Relaxed structures from a DFT study of interstitial H near the interface of amorphous HfO2 on amorphous Al2O3

They can include metastable forms and reference structures, such as a clean host or a free molecule. Learned potentials proposed many of the starting structures, and made any amorphous part.

A periodic cell (Al104HHf80O316, net moment 1 μB), relaxed in HSE06:
501
Lattice="11 11 0 -11 11 0 0 0 23.3476" pbc="T T T"
Al 3.31 7.157 0.038
Al 3.317 18.167 0.017
O 0.763 15.521 0.146
O 0.759 4.517 0.156
Hf 0.048 6.555 0.247
Hf 0.051 17.557 0.241
Hf 1.199 9.511 0.344
Hf 1.199 20.512 0.345
Hf -6.296 13.291 0.437
Hf 4.7 13.273 0.424
O -1.322 3.072 0.514
O 3.757 5.45 0.54
O -8.586 11.18 0.529
O 2.414 11.18 0.522
O -1.322 14.074 0.507
O 3.764 16.459 0.525
O -3.854 7.266 0.593
O 7.148 7.282 0.579
Hf -2.822 12.836 0.795
Hf 8.173 12.841 0.8
Hf -6.475 9.995 0.968
Hf 4.524 9.992 0.978
O -0.942 8.229 1.149
Hf -2.925 8.944 1.074
Hf 8.081 8.951 1.087
O 1.738 7.611 1.174
O 1.749 18.617 1.157
O -0.933 19.235 1.151
O -6.573 7.824 1.33
O 4.429 7.812 1.349
O -2.4 10.982 1.467
O 8.596 10.987 1.473
O -3.54 4.982 1.582
O -3.537 16 1.578
O 1.003 1.95 1.685
O 1.001 12.95 1.674
O -4.674 9.827 1.788
O 6.324 9.822 1.802
Hf -5.656 5.8 1.859
Hf 5.346 5.806 1.869
O 5.054 14.738 1.949
O -0.822 5.635 2.008
O -6.594 12.138 1.998
O 4.404 12.122 1.99
O -5.937 14.745 1.961
O -0.815 16.641 2.006
Hf 0.08 14.779 2.148
Hf 0.078 3.779 2.158
O 0.86 9.884 2.34
O 0.874 20.873 2.346
O -7.576 9.93 2.628
O 3.409 9.923 2.63
O -3.939 12.755 2.605
O 7.056 12.755 2.608
Hf 2.348 11.724 2.747
Hf -8.646 11.724 2.754
O 1.629 4.423 3.076
Hf 2.895 7.987 3.073
Hf -0.345 8.362 3.148
O 1.632 15.417 3.068
Hf 2.9 18.993 3.059
O -2.553 9.032 3.157
O 8.45 9.033 3.165
Hf -0.337 19.35 3.151
Hf -2.57 5.266 3.322
O 3.897 6.264 3.332
Hf -2.566 16.266 3.315
O 3.897 17.268 3.316
Hf -3.601 10.89 3.362
Hf 7.395 10.892 3.37
O -1.459 3.487 3.531
O -4.402 6.459 3.49
O -1.454 14.489 3.524
O -4.398 17.462 3.494
O 1.166 7.217 3.712
Hf -5.699 13.624 3.669
Hf 5.298 13.629 3.663
O 1.179 18.203 3.696
O -7.51 12.822 4.135
O 3.491 12.82 4.128
O -1.58 6.965 4.177
O -1.578 17.96 4.18
O -3.909 3.961 4.33
O -3.902 14.965 4.328
O -9.728 11.851 4.447
O 1.269 11.856 4.443
O -2.028 11.568 4.478
O 8.973 11.564 4.479
Hf 2.621 5.14 4.627
O -6.475 15.222 4.619
O 4.52 15.228 4.606
Hf 2.613 16.152 4.617
Hf -3.531 7.928 4.731
Hf 7.47 7.927 4.737
O -4.635 9.745 4.713
O 6.369 9.745 4.725
O -7.758 8.53 4.935
O 3.241 8.53 4.944
O -0.24 9.165 4.981
Hf -2.604 13.512 5.05
O -0.233 20.158 4.981
O 6.462 12.556 5.148
Hf 8.394 13.509 5.051
O -4.537 12.561 5.152
Hf -0.227 11.114 5.486
Hf 10.773 11.109 5.486
O 1.909 3.506 5.586
Hf -5.276 5.551 5.638
O 1.909 14.513 5.58
Hf -5.275 16.551 5.647
O -3.246 6.037 5.741
O -3.248 17.043 5.754
O -5.229 7.58 5.863
O 5.77 7.581 5.868
Hf -6.347 9.277 6.017
Hf 4.653 9.279 6.024
O 1.333 17.055 6.048
O -0.929 5.095 6.14
O 1.34 6.051 6.053
Hf -0.461 7.184 6.082
O -6.817 11.258 6.087
O 4.18 11.26 6.089
Hf -8.367 12.622 6.1
Hf 2.632 12.625 6.091
O -0.934 16.094 6.143
Hf -0.472 18.183 6.091
O -0.715 2.074 6.18
O -2.428 8.607 6.222
O 8.579 8.605 6.225
O -0.714 13.079 6.182
O 3.821 5.864 6.469
O 3.818 16.863 6.463
O -9.588 11.02 6.831
O 1.413 11.023 6.828
O -2.882 3.177 6.907
O -2.885 14.175 6.908
Hf 0.647 4.132 7.029
O -6.654 13.805 7.005
O 4.346 13.807 6.994
Hf 0.644 15.128 7.024
Hf -5.346 12.234 7.193
Hf 5.653 12.236 7.19
O 0.924 8.207 7.316
O 0.916 19.206 7.32
O -1.096 10.624 7.409
O 9.904 10.623 7.411
O -4.716 5.004 7.514
Hf -2.565 5.114 7.481
O -3.268 11.82 7.514
O 7.733 11.821 7.51
O -4.718 15.999 7.521
Hf -2.568 16.111 7.487
Hf -3.07 9.833 7.585
Hf 7.929 9.834 7.585
Hf 2.559 6.956 7.659
O -5.111 10.112 7.678
O 5.889 10.115 7.681
Hf 2.554 17.954 7.655
O 1.603 2.422 7.839
O -7.294 8.691 7.831
O 3.708 8.693 7.838
O 1.605 13.422 7.835
O -1.406 6.935 7.854
O -1.412 17.931 7.862
Hf -1.569 1.799 8.082
Hf -1.571 12.8 8.084
O -0.923 3.806 8.419
O 1.513 5.338 8.41
Hf 0.646 9.939 8.364
O -0.927 14.806 8.424
O 1.515 16.33 8.402
Hf 0.645 20.938 8.367
Hf -6.116 15.028 8.625
Hf 4.88 15.034 8.609
O -7.126 11.782 8.672
O 3.88 11.789 8.68
O -5 13.353 8.931
O 6 13.363 8.92
O 4.13 5.892 9.313
O 4.125 16.895 9.303
O -0.002 0.808 9.372
O -2.611 9.236 9.376
O 8.384 9.236 9.376
Hf -6.717 9.92 9.418
Hf 4.285 9.926 9.423
O -0.005 11.81 9.372
O -2.611 5.484 9.531
O -2.62 16.482 9.537
Hf -8.779 12.652 9.615
Hf 2.217 12.653 9.615
O 3.188 3.509 9.684
O -8.874 10.334 9.743
O 2.126 10.34 9.741
O 3.193 14.507 9.684
Hf -1.571 7.333 9.866
O 2.247 7.308 9.933
O -0.001 8.68 9.917
Hf -1.579 18.332 9.87
O 2.231 18.305 9.921
O -0.009 19.682 9.921
O -2.117 2.182 9.993
O -5.212 8.457 10.015
O 5.785 8.46 10.022
O -2.123 13.181 9.996
Hf 2.205 5.233 10.296
Hf 2.202 16.231 10.29
O -5.152 10.94 10.427
O 5.852 10.948 10.428
Hf -1.406 4.058 10.519
Hf -1.417 15.06 10.525
O 0.789 3.812 10.571
O 0.787 14.811 10.569
O -5.384 14.981 10.79
O 5.62 14.991 10.779
Hf -6.462 7.136 10.867
Hf 4.532 7.142 10.874
Hf -5.405 12.89 10.879
Hf 5.579 12.9 10.865
O -0.483 6.055 11.017
O -0.493 17.052 11.02
Hf -3.755 9.602 11.071
Hf 7.244 9.606 11.073
O -7.369 8.949 11.229
O 3.633 8.96 11.236
Hf -0.805 0.851 11.297
Hf -0.812 11.853 11.297
O -7.288 12.499 11.252
O 3.703 12.495 11.255
Hf 1.518 19.883 11.347
Hf 1.52 8.892 11.353
O -2.627 7.868 11.497
O -2.634 18.87 11.499
O 1.284 1.459 11.582
O 1.275 12.458 11.584
O -2.76 11.276 11.763
O 8.25 11.272 11.764
O -2.748 4.435 12.035
Al -4.474 4.757 12.033
O 3.212 5.953 12.021
O -4.856 6.497 12.011
O 6.135 6.493 12.025
O -2.763 15.431 12.045
O 3.206 16.961 12.009
O -0.834 2.706 12.111
O -0.021 10.118 12.102
O -0.839 13.709 12.114
Al -4.491 15.75 12.053
O -0.011 21.12 12.106
Al 0.867 3.182 12.231
Al 0.863 14.185 12.23
Al -8.264 12.217 12.732
Al 2.725 12.216 12.735
O -4.538 13.076 12.7
O 6.459 13.074 12.681
Al -0.255 6.272 12.772
O 1.114 7.447 12.829
Al -0.263 17.27 12.774
O 1.107 18.446 12.828
Al -3.518 7.322 12.975
O -4.166 9.087 13
O 6.828 9.088 13.001
Al -3.523 18.323 12.977
O 0.632 4.773 13.114
O 0.629 15.775 13.113
O -8.878 10.477 13.226
O 2.118 10.46 13.209
Al -2.89 12.327 13.324
Al 8.112 12.331 13.316
O 2.226 2.907 13.371
O 2.228 13.913 13.361
O -1.933 6.33 13.563
Al 2.738 6.611 13.639
O -1.942 17.328 13.563
Al 2.734 17.617 13.631
O -6.759 11.655 13.656
O -1.185 11.733 13.671
O 4.226 11.655 13.663
O 9.82 11.737 13.673
O -4.414 4.619 13.826
O -4.432 15.595 13.847
Al -10.668 10.674 13.873
Al 0.327 10.667 13.868
Al -2.63 4.543 13.956
O -7.482 8.212 14.007
O 3.533 8.2 14.009
Al -2.643 15.539 13.963
Al -5.378 12.549 14.199
Al 5.616 12.55 14.18
O -2.38 2.809 14.281
Al -7.434 10.033 14.267
Al 3.558 10.023 14.262
O -2.38 13.805 14.288
O 4.36 5.879 14.508
O -3.987 11.469 14.522
O 7.011 11.476 14.511
O 4.364 16.895 14.468
Al 1.502 4.084 14.682
O -4.254 7.304 14.739
O 6.746 7.306 14.742
Al -4.173 9.704 14.665
Al 6.825 9.712 14.662
Al 1.507 15.082 14.678
O 0.847 1.2 14.902
Al -0.796 2.112 14.908
O 0.853 12.197 14.877
Al -0.792 13.11 14.904
Al 4.89 7.543 15.033
Al -6.117 7.554 15.02
O 1.932 5.836 15.078
Al -5.617 15.621 15.13
Al 5.388 15.647 15.091
O 1.94 16.832 15.072
O -0.19 9.631 15.208
O -0.191 20.636 15.21
O -0.186 3.804 15.348
O -5.831 9.508 15.289
O 5.168 9.519 15.291
O 5.219 13.85 15.326
O -0.181 14.8 15.345
O -5.78 13.813 15.387
O -2.783 9.17 15.62
O 8.215 9.177 15.617
O -2.591 5.199 15.792
O -7.938 10.818 15.784
O 3.031 10.786 15.78
O -2.593 16.196 15.792
Al -2.798 7.292 15.881
Al -2.801 18.295 15.886
O 2.387 3.2 15.994
Al -8.82 12.349 16.042
Al 2.173 12.335 16.038
O 2.39 14.192 15.985
O -1.027 7.073 16.205
O -1.03 18.073 16.198
Al -1.682 10.407 16.347
Al 9.317 10.41 16.341
O -1.368 12.204 16.311
O 9.615 12.206 16.311
Al -0.777 5.173 16.435
Al -0.779 16.168 16.43
Al 0.047 8.451 16.503
Al 0.041 19.45 16.498
O -6.668 7.353 16.684
O 4.35 7.397 16.704
Al 2.222 6.241 16.816
Al 2.224 17.243 16.809
O -5.153 15.888 16.879
O 5.83 15.858 16.866
Al -6.657 10.317 16.999
Al 4.344 10.297 16.972
Al 5.492 13.503 17.092
O 1.611 18.917 17.147
O 1.616 7.914 17.154
O 5.248 11.806 17.163
Al -5.503 13.415 17.157
Al -3.374 4.668 17.331
O -5.715 11.745 17.325
O 7.241 13.856 17.348
Al -3.369 15.649 17.33
O 0.695 5.494 17.363
O -3.76 13.844 17.363
O 0.689 16.497 17.357
O -3.64 7.149 17.482
O -3.625 18.177 17.495
O -0.649 9.7 17.628
O -2.99 10.972 17.602
O 8.005 10.97 17.614
Al -2.494 12.649 17.557
Al 8.491 12.65 17.558
O -0.658 20.699 17.627
O 2.433 12.55 17.744
O -8.525 12.554 17.749
Al 2.532 3.392 17.784
Al -5.373 7.636 17.813
Al 5.646 7.667 17.829
Al 2.507 14.384 17.779
O -1.433 4.371 17.934
O 3.182 5.193 17.886
O -1.44 15.36 17.924
O 3.161 16.19 17.89
O -5.467 9.354 18.021
O 5.578 9.4 18.024
O -8.042 10.07 18.2
O 2.993 10.054 18.204
Al 4.894 5.011 18.441
O -6.606 14.187 18.405
O 4.382 14.195 18.378
Al 4.869 16.003 18.434
Al 2.128 8.655 18.687
Al -4.118 10.251 18.699
H 4.664 11.871 18.721
Al 2.116 19.655 18.68
Al 6.954 10.207 18.752
O 1.165 3.548 18.956
Al 0.137 5.044 19.043
O 1.148 14.548 18.958
Al 0.134 16.056 19.044
O -1.883 2.048 19.124
O -3.39 5.124 19.071
O -1.868 13.043 19.126
O -3.389 16.117 19.069
O -5.686 6.588 19.166
O 5.336 6.607 19.176
Al -0.285 10.378 19.231
Al -8.31 11.511 19.245
Al -0.3 21.38 19.229
Al -2.987 6.963 19.268
Al 2.751 11.515 19.252
Al -2.975 17.939 19.278
O -1.266 6.855 19.508
O 7.702 8.821 19.536
O -3.344 8.855 19.497
O -1.249 17.829 19.499
Al -2.192 3.832 19.58
O -10.137 11.633 19.561
O 0.888 11.614 19.567
Al -2.188 14.825 19.577
O 0.677 8.97 19.66
O 0.67 19.979 19.66
O 3.056 18.93 19.949
O 1.113 6.239 19.977
O 3.052 7.907 19.956
O 1.13 17.252 19.962
O -4.289 11.425 20.09
O 6.727 11.403 20.108
Al 1.011 2.309 20.203
Al 1.01 13.289 20.192
O -8.239 12.998 20.278
O 2.756 13.007 20.289
O 5.352 15.438 20.25
O -5.654 15.453 20.257
O -1.54 10.78 20.379
O 9.456 10.785 20.382
Al -7.021 14.226 20.381
Al 3.981 14.219 20.378
O -0.745 4.211 20.546
Al 0.008 7.548 20.454
O -7.213 10.652 20.531
Al -2.729 12.275 20.523
Al 8.271 12.283 20.533
O -0.753 15.228 20.547
Al 0.013 18.546 20.451
O 3.719 10.609 20.623
Al 2.685 6.308 20.793
O -3.173 14.031 20.845
Al 2.699 17.319 20.782
O 7.828 14.036 20.851
Al -5.273 6.091 20.969
Al 5.723 6.095 20.981
O -3.736 6.986 20.989
O -3.719 17.959 21.011
O 2.986 4.537 21.131
Al -7.015 8.898 21.139
O 2.999 15.546 21.122
Al -3.748 8.722 21.206
Al 7.259 8.694 21.239
Al 3.973 8.87 21.165
Al -5.713 11.316 21.247
Al 5.262 11.296 21.233
O 5.068 13.247 21.415
O -5.929 13.256 21.411
O -5.331 9.383 21.53
O 5.669 9.357 21.506
Al -4.612 14.493 21.637
Al 6.383 14.491 21.635
O -6.669 6.976 21.709
O 4.324 6.966 21.726
O 0.497 2.424 21.915
O 0.49 13.423 21.905
Al -1.448 10.631 22.124
Al 9.551 10.635 22.128
O 0.067 8.078 22.163
O 0.062 19.078 22.157
O -2.509 12.017 22.299
O 8.501 12.026 22.305
Al -0.619 3.873 22.358
O -4.598 5.101 22.392
O 1.945 6.353 22.441
O -2.608 9.32 22.425
O 8.396 9.325 22.437
Al -0.618 14.875 22.351
O -4.609 16.096 22.405
O 1.948 17.358 22.427
O -1.553 5.533 22.724
O -1.553 16.539 22.725
O -7.868 8.979 22.78
O 3.133 8.958 22.813
Al 2.512 4.572 22.905
O -10.918 10.952 22.882
O 0.08 10.95 22.882
Al 2.517 15.576 22.893
O -5.832 11.403 23.023
O 5.18 11.383 23.018
O -8.162 13.813 23.237
O 2.838 13.815 23.23
Al 1.36 1.575 23.293
Al -3.222 5.729 23.325
Al 1.359 12.574 23.28
O -4.371 13.725 23.292
O 6.624 13.726 23.292
Al -3.225 16.741 23.314

A periodic cell (Al104HHf80O316, charge -1), relaxed in HSE06:
501
Lattice="11 11 0 -11 11 0 0 0 23.3476" pbc="T T T"
Al 3.313 18.172 0.007
Al 3.299 7.158 0.052
O 0.76 15.532 0.145
O 0.754 4.515 0.16
Hf 0.04 17.566 0.234
Hf 0.044 6.553 0.257
Hf 1.195 20.52 0.334
Hf 1.186 9.514 0.356
Hf -6.295 13.3 0.434
Hf 4.7 13.293 0.434
O -1.325 3.073 0.516
O -8.591 11.186 0.516
O 2.409 11.183 0.531
O -1.319 14.077 0.504
O 3.76 16.464 0.517
O 3.748 5.452 0.551
O -3.854 7.282 0.578
O 7.137 7.288 0.584
Hf -2.822 12.844 0.795
Hf 8.168 12.842 0.797
Hf -6.475 10.001 0.958
Hf 4.516 10.003 0.977
Hf -2.923 8.954 1.076
Hf 8.069 8.961 1.088
O -0.947 19.237 1.146
O 1.727 7.609 1.187
O -0.947 8.23 1.159
O 1.74 18.624 1.152
O -6.576 7.826 1.323
O 4.424 7.816 1.356
O -2.4 10.989 1.468
O 8.59 10.991 1.473
O -3.546 4.995 1.568
O -3.539 16.007 1.577
O 1.002 1.951 1.684
O 1.005 12.958 1.68
O -4.677 9.835 1.786
O 6.315 9.83 1.811
Hf -5.663 5.809 1.862
Hf 5.346 5.813 1.867
O -0.825 5.636 2.012
O -6.597 12.139 1.988
O 4.392 12.139 1.996
O -5.934 14.748 1.959
O 5.051 14.751 1.964
O -0.819 16.642 2.002
Hf 0.082 14.788 2.147
Hf 0.075 3.776 2.159
O 0.863 20.888 2.333
O 0.856 9.88 2.351
O -7.587 9.93 2.608
O 3.409 9.932 2.634
O -3.942 12.756 2.601
O 7.043 12.758 2.597
Hf -8.644 11.728 2.748
Hf 2.355 11.735 2.757
O 1.626 4.423 3.076
Hf 2.895 7.994 3.079
O 1.625 15.423 3.083
Hf 2.892 18.993 3.052
Hf -0.346 19.373 3.143
Hf -0.346 8.352 3.154
O -2.557 9.034 3.16
O 8.445 9.042 3.165
Hf -2.578 5.264 3.308
O 3.896 6.27 3.335
Hf -2.567 16.267 3.317
O 3.886 17.266 3.309
Hf -3.601 10.892 3.368
Hf 7.389 10.904 3.38
O -1.461 3.488 3.527
O -4.399 6.464 3.483
O -1.456 14.488 3.517
O -4.402 17.463 3.494
O 1.17 7.213 3.72
Hf -5.694 13.628 3.667
Hf 5.304 13.632 3.677
O 1.165 18.225 3.698
O -7.502 12.821 4.131
O 3.5 12.824 4.145
O -1.59 6.957 4.181
O -1.578 17.966 4.169
O -3.903 3.964 4.331
O -3.901 14.959 4.325
O -9.724 11.859 4.442
O -2.02 11.564 4.476
O 8.979 11.575 4.472
O 1.282 11.854 4.456
Hf 2.618 5.147 4.626
O -6.474 15.225 4.612
O 4.528 15.232 4.63
Hf 2.625 16.146 4.63
Hf -3.539 7.922 4.733
Hf 7.472 7.929 4.734
O -4.637 9.742 4.711
O 6.377 9.747 4.736
O 3.247 8.539 4.948
O -7.757 8.552 4.916
O -0.241 9.159 4.983
Hf -2.595 13.508 5.045
O -0.239 20.172 4.974
O -4.528 12.551 5.143
O 6.475 12.55 5.14
Hf 8.393 13.515 5.061
Hf -0.216 11.106 5.491
Hf 10.777 11.119 5.482
O 1.914 3.507 5.582
O 1.933 14.506 5.596
Hf -5.274 16.554 5.64
Hf -5.287 5.547 5.689
O -3.241 17.035 5.737
O -3.263 6.044 5.77
O -5.231 7.584 5.871
O 5.777 7.582 5.87
O 1.332 6.049 6.048
Hf -6.351 9.279 6.015
Hf 4.658 9.28 6.035
O 1.33 17.048 6.047
O -0.939 5.094 6.14
Hf -0.469 7.181 6.088
O -6.812 11.261 6.085
O 4.202 11.262 6.094
Hf -8.36 12.625 6.099
Hf 2.649 12.616 6.12
O -0.928 16.073 6.123
Hf -0.464 18.174 6.067
O -0.714 2.085 6.182
O -2.425 8.605 6.219
O 8.587 8.598 6.221
O -0.707 13.07 6.179
O 3.805 16.911 6.442
O 3.82 5.867 6.462
O -9.582 11.022 6.825
O 1.419 11.013 6.833
O -2.893 3.176 6.918
O -2.881 14.163 6.902
Hf 0.643 4.128 7.02
O -6.645 13.805 6.994
O 4.381 13.809 7.044
Hf 0.653 15.121 7.027
Hf -5.338 12.232 7.19
Hf 5.657 12.227 7.242
O 0.919 8.205 7.316
O 0.914 19.211 7.307
O -1.089 10.617 7.413
O 9.909 10.628 7.398
Hf -2.57 5.113 7.492
O -3.261 11.814 7.512
O 7.741 11.819 7.515
O -4.709 15.998 7.51
Hf -2.558 16.099 7.472
O -4.73 4.991 7.555
Hf -3.067 9.828 7.584
Hf 7.938 9.831 7.576
Hf 2.554 6.959 7.659
O -5.108 10.114 7.672
O 5.9 10.103 7.696
Hf 2.543 17.964 7.66
O 1.601 2.42 7.834
O -7.3 8.7 7.826
O 3.712 8.689 7.838
O 1.614 13.415 7.845
O -1.397 17.911 7.835
O -1.407 6.933 7.861
Hf -1.563 1.798 8.09
Hf -1.559 12.785 8.083
O -0.923 3.81 8.418
O 1.522 5.325 8.394
Hf 0.656 9.933 8.381
O -0.917 14.791 8.412
O 1.517 16.33 8.405
Hf 0.644 20.947 8.363
Hf -6.109 15.027 8.615
O -7.121 11.792 8.671
O 3.861 11.758 8.656
Hf 4.926 14.98 8.711
O -4.99 13.354 8.922
O 6.006 13.289 9.01
O 4.142 5.888 9.308
O 4.144 16.861 9.333
O -0.011 0.805 9.375
O -2.615 9.23 9.374
O 8.416 9.224 9.355
Hf -6.721 9.928 9.416
Hf 4.289 9.913 9.441
O 0.005 11.798 9.375
O -2.62 5.487 9.534
O -2.592 16.464 9.52
Hf 2.234 12.646 9.634
Hf -8.787 12.658 9.617
O 3.201 3.505 9.67
O -8.876 10.35 9.736
O 3.19 14.502 9.706
O 2.134 10.325 9.758
Hf -1.542 18.309 9.845
Hf -1.572 7.336 9.871
O 2.236 7.301 9.903
O -0.002 8.679 9.927
O 2.263 18.308 9.903
O 0.016 19.673 9.911
O -2.108 2.189 9.994
O 5.806 8.439 10.012
O -5.222 8.468 10.005
O -2.107 13.169 9.992
Hf 2.217 5.235 10.281
Hf 2.199 16.227 10.296
O -5.151 10.944 10.422
Hf -1.399 4.067 10.518
O 5.838 10.909 10.463
Hf -1.395 15.039 10.515
O 0.808 3.813 10.563
O 0.802 14.771 10.552
O 5.632 14.94 10.831
O -5.378 14.979 10.779
Hf -6.475 7.146 10.858
Hf 4.563 7.122 10.876
Hf -5.416 12.891 10.868
O -0.489 6.045 11.01
Hf 5.632 12.846 11.019
O -0.436 17.029 10.984
Hf -3.76 9.599 11.068
Hf 7.274 9.585 11.053
O 3.647 8.926 11.235
O -7.376 8.969 11.228
O -7.297 12.501 11.249
Hf -0.831 0.875 11.317
Hf -0.797 11.839 11.304
O 3.726 12.466 11.268
Hf 1.534 8.884 11.373
Hf 1.514 19.903 11.35
O -2.628 7.87 11.502
O -2.601 18.818 11.454
O 1.279 1.469 11.58
O 1.297 12.432 11.593
O 8.218 11.302 11.743
O -2.753 11.266 11.753
O -2.741 4.43 12.027
Al -4.462 4.772 12.041
O 3.209 5.948 12.001
O -4.856 6.509 11.98
O 6.164 6.473 12.009
O -2.745 15.411 12.025
Al -4.471 15.73 12.043
O 3.204 16.978 12.009
O -0.825 2.739 12.106
O -0.012 10.108 12.105
O -0.818 13.697 12.116
O -0.022 21.126 12.097
Al 0.876 3.194 12.229
Al 0.89 14.159 12.221
Al -8.272 12.227 12.73
O -4.539 13.067 12.683
Al -0.233 17.253 12.746
Al -0.261 6.267 12.764
O 1.097 7.434 12.81
Al 2.762 12.194 12.768
O 6.411 13.032 12.843
O 1.11 18.455 12.813
Al -3.528 7.318 12.978
O 6.948 9.048 12.963
O -4.176 9.089 12.995
Al -3.473 18.286 12.958
O 0.641 4.779 13.116
O 0.67 15.769 13.08
O 2.127 10.436 13.232
O -8.895 10.501 13.228
Al -2.889 12.314 13.314
Al 8.058 12.337 13.348
O 2.224 2.906 13.377
O 2.24 13.902 13.359
O -1.897 17.287 13.533
O -1.925 6.333 13.559
Al 2.725 6.587 13.631
O -6.764 11.665 13.649
O 9.824 11.769 13.638
Al 2.745 17.641 13.63
O 4.209 11.643 13.733
O -1.188 11.718 13.665
O -4.367 4.731 13.822
O -4.409 15.577 13.832
Al -10.684 10.689 13.872
Al 0.343 10.659 13.867
Al -2.609 4.556 13.957
O 3.439 8.165 14.027
O -7.507 8.255 14.012
Al -2.619 15.528 13.953
Al -5.377 12.552 14.19
O -2.38 2.825 14.291
Al 3.573 9.99 14.336
Al -7.449 10.061 14.268
O -2.379 13.793 14.274
O 4.375 16.975 14.444
O 4.375 5.869 14.457
O 7.103 11.396 14.534
O -3.989 11.467 14.511
Al 5.57 12.405 14.548
Al 6.858 9.652 14.623
Al 1.502 4.083 14.692
O 6.787 7.254 14.707
Al -4.166 9.702 14.663
Al 1.518 15.083 14.658
O -4.253 7.346 14.753
O 0.83 1.206 14.921
Al -0.806 2.122 14.908
O 0.847 12.2 14.855
Al -0.791 13.11 14.886
Al -6.132 7.616 15.025
Al 4.877 7.553 14.992
O 1.944 5.82 15.082
O 5.201 9.397 15.087
Al -5.603 15.63 15.106
Al 5.422 15.752 15.07
O 1.951 16.837 15.062
O -0.186 9.638 15.213
O -0.212 20.645 15.199
O -5.831 9.53 15.289
O 5.203 14.028 15.279
O -0.189 14.815 15.312
O -0.187 3.812 15.351
O -5.778 13.82 15.368
O 8.215 9.145 15.643
O -2.77 9.187 15.619
O -2.577 5.224 15.802
O -7.942 10.835 15.788
O 3.005 10.759 15.848
O -2.588 16.185 15.791
Al -2.788 7.313 15.893
Al -2.821 18.293 15.9
O 2.39 3.201 16
Al 2.156 12.33 16.02
O 2.367 14.191 15.975
Al -8.83 12.358 16.052
O -1.018 7.09 16.215
O -1.044 18.07 16.204
Al -1.662 10.416 16.345
Al 9.263 10.422 16.343
O -1.361 12.214 16.306
O 9.583 12.212 16.304
Al -0.764 5.19 16.441
O 5.296 11.911 16.413
Al -0.779 16.173 16.42
Al 0.062 8.465 16.51
Al 0.01 19.465 16.492
O 4.334 7.326 16.672
O -6.688 7.396 16.688
Al 2.265 6.261 16.81
Al 2.221 17.254 16.8
O -5.154 15.867 16.866
O 5.852 15.964 16.863
Al -6.657 10.333 17.003
Al 5.465 13.543 17.003
Al -5.507 13.439 17.144
O 1.586 18.926 17.139
O 1.607 7.903 17.175
Al 4.252 10.669 17.23
Al -3.38 4.693 17.328
O -5.722 11.767 17.313
O -3.755 13.841 17.349
O 7.209 13.884 17.339
Al -3.376 15.636 17.313
O 0.694 16.493 17.344
O 0.717 5.494 17.359
O -3.632 7.189 17.493
Al 8.457 12.672 17.544
O -3.677 18.216 17.486
O -0.633 9.719 17.634
O -2.982 10.976 17.602
O 7.952 11 17.62
Al -2.49 12.651 17.552
O -0.689 20.721 17.621
O 2.423 12.547 17.723
Al 2.534 3.406 17.789
Al -5.376 7.65 17.808
Al 5.587 7.748 17.798
O -8.531 12.564 17.759
Al 2.516 14.378 17.758
O -1.422 4.385 17.942
O 3.183 5.199 17.91
O -1.423 15.37 17.929
O 3.161 16.2 17.883
O -5.463 9.371 18.025
O 5.524 9.509 17.955
O -8.047 10.079 18.2
O 2.867 10.05 18.263
O 4.399 14.194 18.322
Al 4.904 5.048 18.43
O -6.601 14.2 18.409
Al 4.874 16.015 18.412
Al 2.072 8.635 18.722
Al -4.106 10.257 18.704
H 4.504 11.698 18.659
Al 2.103 19.664 18.668
Al 6.915 10.227 18.763
O 1.169 3.554 18.963
Al 0.142 5.048 19.034
O 1.166 14.546 18.953
Al 0.148 16.034 19.024
O -3.399 16.125 19.041
O -1.91 2.059 19.112
O -3.39 5.137 19.07
O -1.878 13.061 19.122
O -5.69 6.605 19.163
O 5.337 6.66 19.163
Al -0.27 10.399 19.24
Al -8.315 11.52 19.248
Al -0.31 21.395 19.22
Al -2.994 6.976 19.271
Al 2.805 11.526 19.273
Al -3.031 17.958 19.259
O -1.281 6.848 19.522
O 7.621 8.831 19.535
O -3.34 8.868 19.514
O -1.306 17.89 19.502
Al -2.193 3.845 19.578
O -10.145 11.643 19.567
O 0.898 11.63 19.591
Al -2.189 14.846 19.572
O 0.657 19.991 19.648
O 0.631 8.965 19.696
O 3.038 18.938 19.942
O 1.099 6.243 19.989
O 3.03 7.911 19.982
O 1.1 17.261 19.951
O -4.291 11.439 20.089
O 6.707 11.415 20.125
Al 1.013 2.319 20.209
Al 1.027 13.292 20.194
O 5.346 15.445 20.226
O -5.659 15.486 20.248
O -8.237 13.006 20.285
O 2.774 13.029 20.281
O -1.541 10.805 20.377
O 9.438 10.788 20.371
Al -7.019 14.242 20.364
Al 3.986 14.238 20.377
Al -0.019 18.56 20.435
O -0.743 4.205 20.549
Al -0.021 7.54 20.478
O -7.215 10.658 20.528
Al -2.731 12.293 20.52
Al 8.257 12.293 20.528
O -0.75 15.24 20.541
O 3.693 10.615 20.693
Al 2.671 6.311 20.802
O -3.173 14.055 20.845
Al 2.675 17.329 20.77
O 7.829 14.049 20.855
Al -5.286 6.101 20.955
Al 5.704 6.117 20.985
O -3.746 6.993 20.994
O -3.733 17.962 21.018
O 2.984 4.542 21.137
Al -7.02 8.902 21.132
O 2.993 15.56 21.116
Al -3.754 8.729 21.217
Al 7.233 8.696 21.25
Al 3.947 8.881 21.19
Al -5.716 11.327 21.24
Al 5.246 11.304 21.249
O -5.928 13.277 21.404
O 5.063 13.266 21.424
O -5.338 9.391 21.534
O 5.649 9.359 21.544
Al -4.615 14.511 21.636
Al 6.382 14.498 21.637
O -6.679 6.986 21.7
O 4.31 6.973 21.741
O 0.498 2.426 21.92
O 0.498 13.435 21.907
Al -1.451 10.647 22.119
Al 9.54 10.636 22.117
O 0.052 19.084 22.148
O 0.054 8.073 22.183
O -2.514 12.031 22.297
O 8.496 12.032 22.3
Al -0.619 14.881 22.346
Al -0.625 3.874 22.359
O -4.614 5.11 22.38
O -2.607 9.334 22.426
O 8.383 9.33 22.434
O -4.629 16.108 22.413
O 1.94 17.367 22.421
O 1.935 6.352 22.451
O -1.559 5.534 22.723
O -1.562 16.542 22.723
O -7.873 8.985 22.775
O 3.114 8.957 22.839
Al 2.508 4.574 22.91
O -10.93 10.95 22.873
O 0.074 10.958 22.89
Al 2.512 15.584 22.887
O -5.833 11.415 23.015
O 5.189 11.405 23.036
O -8.163 13.818 23.242
O 2.837 13.825 23.232
Al 1.363 1.585 23.292
Al -3.234 5.742 23.308
Al 1.359 12.579 23.284
O -4.369 13.735 23.289
O 6.625 13.744 23.296
Al -3.234 16.75 23.312
